Relaxed structures from a DFT study of GaEt3 adsorbed on Ge(100)-(2×1), with one H on each dimer atom

They can include metastable forms and reference structures, such as a clean host or a free molecule. Learned potentials proposed many of the starting structures, and made any amorphous part.

A slab (C6GaGe56H39), relaxed in r2SCAN+rVV10 with the first 32 atoms held:
102
Lattice="11.3135 0 0 0 11.3135 0 0 0 32" pbc="T T F"
H 3.677 0.849 5.007
H 9.331 0.846 5
H 4.808 1.98 5.007
H 10.467 1.982 5
H 0.846 3.674 5
H 6.505 3.677 5.007
H 1.982 4.811 5
H 7.637 4.808 5.007
H 3.674 6.503 5
H 9.334 6.505 5.007
H 4.811 7.639 5
H 10.465 7.637 5.007
H 0.849 9.334 5.007
H 6.503 9.331 5
H 1.98 10.465 5.007
H 7.639 10.467 5
Ge 2.828 0 5.937
Ge 8.485 0 5.937
Ge 0 2.828 5.937
Ge 5.657 2.828 5.937
Ge 2.828 5.657 5.937
Ge 8.485 5.657 5.937
Ge 0 8.485 5.937
Ge 5.657 8.485 5.937
Ge 1.414 1.414 7.352
Ge 7.071 1.414 7.352
Ge 4.243 4.243 7.352
Ge 9.899 4.243 7.352
Ge 1.414 7.071 7.352
Ge 7.071 7.071 7.352
Ge 4.243 9.899 7.352
Ge 9.899 9.899 7.352
Ge 11.294 0.021 8.759
Ge 2.806 2.85 8.757
Ge 8.508 2.808 8.76
Ge 0.02 5.635 8.756
Ge 5.636 5.681 8.759
Ge 2.853 8.463 8.759
Ge 8.461 8.506 8.758
Ge 5.679 11.288 8.755
Ge 4.24 1.406 10.078
Ge 7.075 4.249 10.087
Ge 9.898 7.072 10.083
Ge 1.42 9.9 10.086
Ge 1.414 4.245 10.249
Ge 9.902 1.415 10.253
Ge 4.248 7.075 10.258
Ge 7.066 9.895 10.254
Ge 5.657 2.822 11.429
Ge 0.003 8.483 11.44
Ge 8.486 5.665 11.457
Ge 2.836 11.309 11.454
Ge 0.006 2.832 11.711
Ge 2.825 5.664 11.708
Ge 5.653 8.489 11.732
Ge 8.485 11.308 11.702
Ge 1.5 1.337 13
Ge 6.988 1.489 12.984
Ge 4.31 4.146 12.978
Ge 9.83 4.33 13.004
Ge 7.166 7.009 13.027
Ge 1.334 7.158 13.004
Ge 9.981 9.816 12.988
Ge 4.158 9.983 13.032
Ge 7.975 3.335 14.246
Ge 6.205 5.088 14.195
Ge 0.516 10.795 14.249
Ge 5.137 0.54 14.267
Ge 3.364 2.295 14.266
Ge 10.798 6.186 14.273
Ge 9.045 7.961 14.278
Ge 2.272 9.03 14.268
H 4.899 8.145 15.612
H 5.547 0.202 15.708
H 2.991 2.685 15.706
H 8.323 2.974 15.699
H 5.766 5.363 15.666
H 11.184 5.808 15.713
H 8.702 8.365 15.718
H 2.593 8.66 15.722
H 0.132 11.17 15.691
H 6.421 8.874 16.095
H 3.364 5.313 16.155
C 5.552 8.329 16.475
H 8.423 5.881 16.639
H 2.902 6.715 17.105
H 4.406 10.095 17.11
C 3.23 5.675 17.181
Ga 6.049 6.564 17.238
C 4.81 9.164 17.523
H 2.402 5.105 17.614
C 7.913 6.003 17.603
H 7.508 3.888 17.937
C 4.518 5.546 17.996
H 3.969 8.617 17.957
H 4.801 4.495 18.106
H 8.44 6.828 18.097
H 5.47 9.445 18.348
C 8.023 4.719 18.424
H 9.062 4.411 18.578
H 4.354 5.917 19.015
H 7.568 4.836 19.41

A slab (C6GaGe56H39), relaxed in r2SCAN+rVV10 with the first 32 atoms held:
102
Lattice="11.3135 0 0 0 11.3135 0 0 0 32" pbc="T T F"
H 3.677 0.849 5.007
H 9.331 0.846 5
H 4.808 1.98 5.007
H 10.467 1.982 5
H 0.846 3.674 5
H 6.505 3.677 5.007
H 1.982 4.811 5
H 7.637 4.808 5.007
H 3.674 6.503 5
H 9.334 6.505 5.007
H 4.811 7.639 5
H 10.465 7.637 5.007
H 0.849 9.334 5.007
H 6.503 9.331 5
H 1.98 10.465 5.007
H 7.639 10.467 5
Ge 2.828 0 5.937
Ge 8.485 0 5.937
Ge 0 2.828 5.937
Ge 5.657 2.828 5.937
Ge 2.828 5.657 5.937
Ge 8.485 5.657 5.937
Ge 0 8.485 5.937
Ge 5.657 8.485 5.937
Ge 1.414 1.414 7.352
Ge 7.071 1.414 7.352
Ge 4.243 4.243 7.352
Ge 9.899 4.243 7.352
Ge 1.414 7.071 7.352
Ge 7.071 7.071 7.352
Ge 4.243 9.899 7.352
Ge 9.899 9.899 7.352
Ge 11.292 0.022 8.758
Ge 8.509 2.806 8.757
Ge 2.806 2.851 8.758
Ge 0.023 5.632 8.756
Ge 5.635 5.679 8.759
Ge 2.851 8.464 8.758
Ge 8.463 8.506 8.758
Ge 5.678 11.291 8.757
Ge 4.243 1.416 10.082
Ge 7.074 4.242 10.081
Ge 9.898 7.065 10.081
Ge 1.416 9.902 10.085
Ge 9.902 1.415 10.255
Ge 1.413 4.242 10.255
Ge 4.242 7.073 10.254
Ge 7.069 9.899 10.251
Ge 2.83 0.004 11.449
Ge 5.661 2.828 11.44
Ge 8.487 5.652 11.448
Ge 0.002 8.477 11.437
Ge 8.48 0.003 11.708
Ge 11.31 2.832 11.72
Ge 2.829 5.656 11.711
Ge 5.658 8.486 11.714
Ge 1.507 1.348 13.012
Ge 6.989 1.499 13.003
Ge 4.329 4.16 12.992
Ge 9.816 4.325 13.015
Ge 7.153 6.986 13.001
Ge 1.329 7.149 13.001
Ge 9.965 9.801 12.983
Ge 4.167 9.988 13.003
Ge 0.536 10.759 14.207
Ge 5.132 0.535 14.27
Ge 3.376 2.307 14.269
Ge 7.951 3.359 14.269
Ge 6.186 5.124 14.259
Ge 10.784 6.187 14.268
Ge 9.012 7.947 14.265
Ge 2.313 9.004 14.257
H 5.517 0.157 15.71
H 0.006 2.562 15.68
H 3.012 2.715 15.702
H 8.311 2.975 15.713
H 5.801 5.504 15.699
H 11.174 5.817 15.705
H 8.628 8.342 15.701
H 2.688 8.645 15.701
H 0.068 11.129 15.652
H 2.808 0.034 16.394
H 11.268 8.474 16.41
C 11.282 2.846 16.738
H 10.642 3.732 16.805
H 0.979 3.156 17.017
H 9.756 1.425 17.331
C 2.542 0.151 17.453
C 0.085 8.401 17.495
Ga 0.563 0.047 17.611
C 10.779 1.699 17.61
H 2.854 1.169 17.713
H 1.137 8.163 17.668
H 10.811 7.537 17.823
H 3.063 9.419 18.006
H 9.901 9.844 18.088
C 10.98 9.691 18.196
H 4.394 10.556 18.19
C 3.31 10.443 18.293
H 10.719 2.027 18.656
H 11.159 9.598 19.274
H 3.077 10.539 19.356

A slab (C6GaGe56H39), relaxed in r2SCAN+rVV10 with the first 32 atoms held:
102
Lattice="11.3135 0 0 0 11.3135 0 0 0 32" pbc="T T F"
H 3.677 0.849 5.007
H 9.331 0.846 5
H 4.808 1.98 5.007
H 10.467 1.982 5
H 0.846 3.674 5
H 6.505 3.677 5.007
H 1.982 4.811 5
H 7.637 4.808 5.007
H 3.674 6.503 5
H 9.334 6.505 5.007
H 4.811 7.639 5
H 10.465 7.637 5.007
H 0.849 9.334 5.007
H 6.503 9.331 5
H 1.98 10.465 5.007
H 7.639 10.467 5
Ge 2.828 0 5.937
Ge 8.485 0 5.937
Ge 0 2.828 5.937
Ge 5.657 2.828 5.937
Ge 2.828 5.657 5.937
Ge 8.485 5.657 5.937
Ge 0 8.485 5.937
Ge 5.657 8.485 5.937
Ge 1.414 1.414 7.352
Ge 7.071 1.414 7.352
Ge 4.243 4.243 7.352
Ge 9.899 4.243 7.352
Ge 1.414 7.071 7.352
Ge 7.071 7.071 7.352
Ge 4.243 9.899 7.352
Ge 9.899 9.899 7.352
Ge 11.291 0.021 8.758
Ge 2.807 2.849 8.758
Ge 8.507 2.805 8.756
Ge 0.022 5.636 8.76
Ge 5.634 5.68 8.757
Ge 2.849 8.464 8.757
Ge 8.463 8.508 8.759
Ge 5.68 11.291 8.759
Ge 4.243 1.412 10.084
Ge 7.069 4.239 10.079
Ge 9.901 7.076 10.086
Ge 1.415 9.9 10.084
Ge 9.896 1.412 10.253
Ge 1.415 4.242 10.253
Ge 4.242 7.074 10.251
Ge 7.073 9.9 10.257
Ge 5.658 2.826 11.444
Ge 8.485 5.654 11.437
Ge 2.831 11.309 11.447
Ge 0.001 8.491 11.453
Ge 8.481 0.005 11.722
Ge 0 2.823 11.708
Ge 2.831 5.659 11.709
Ge 5.652 8.491 11.713
Ge 1.496 1.329 12.997
Ge 6.983 1.499 13.012
Ge 4.325 4.162 12.995
Ge 9.814 4.317 12.991
Ge 7.137 6.977 12.99
Ge 1.341 7.156 13.003
Ge 9.992 9.838 13.016
Ge 4.161 9.983 13.013
Ge 10.798 6.167 14.249
Ge 9.033 7.929 14.2
Ge 5.111 0.543 14.266
Ge 3.351 2.306 14.252
Ge 7.957 3.361 14.261
Ge 6.186 5.118 14.261
Ge 2.307 9.009 14.276
Ge 0.551 10.782 14.278
H 7.934 0.105 15.669
H 5.463 0.184 15.714
H 2.971 2.687 15.694
H 8.35 3.002 15.701
H 5.802 5.498 15.697
H 11.141 5.812 15.706
H 8.667 8.239 15.683
H 2.681 8.627 15.718
H 0.196 11.17 15.721
H 5.797 8.363 15.833
H 9.404 11.197 16.602
C 8.314 11.13 16.656
C 5.913 8.658 16.885
H 5.237 9.511 17.018
H 10.792 8.415 17.064
Ga 7.778 9.284 17.141
H 8.082 1.805 17.569
H 4.5 7.146 17.614
C 7.78 0.766 17.735
H 6.19 6.659 17.716
H 6.687 0.754 17.778
C 5.513 7.511 17.813
C 10.488 8.636 18.093
H 8.851 7.214 18.217
C 9.02 8.29 18.331
H 10.681 9.7 18.254
H 8.142 0.488 18.729
H 11.163 8.08 18.751
H 5.546 7.82 18.86
H 8.739 8.523 19.366

The free adsorbate (C6GaH15), relaxed in r2SCAN+rVV10:
22
C6GaH15
Ga 0.112 -0.443 -0.014
C -2.734 -0.894 -0.674
C -1.603 -1.387 0.229
H -3.678 -1.41 -0.476
H -2.915 0.175 -0.543
H -2.5 -1.046 -1.73
H -1.442 -2.462 0.101
H -1.881 -1.266 1.284
C 3.055 -0.418 0.343
C 1.802 -1.255 0.596
H 2.993 0.556 0.833
H 3.962 -0.908 0.708
H 3.199 -0.225 -0.723
H 1.889 -2.238 0.118
H 1.693 -1.474 1.665
C -0.514 2.365 0.25
C 0.064 1.378 -0.775
H -1.518 2.075 0.572
H 0.105 2.427 1.148
H -0.589 3.379 -0.155
H 1.061 1.698 -1.084
H -0.561 1.376 -1.673
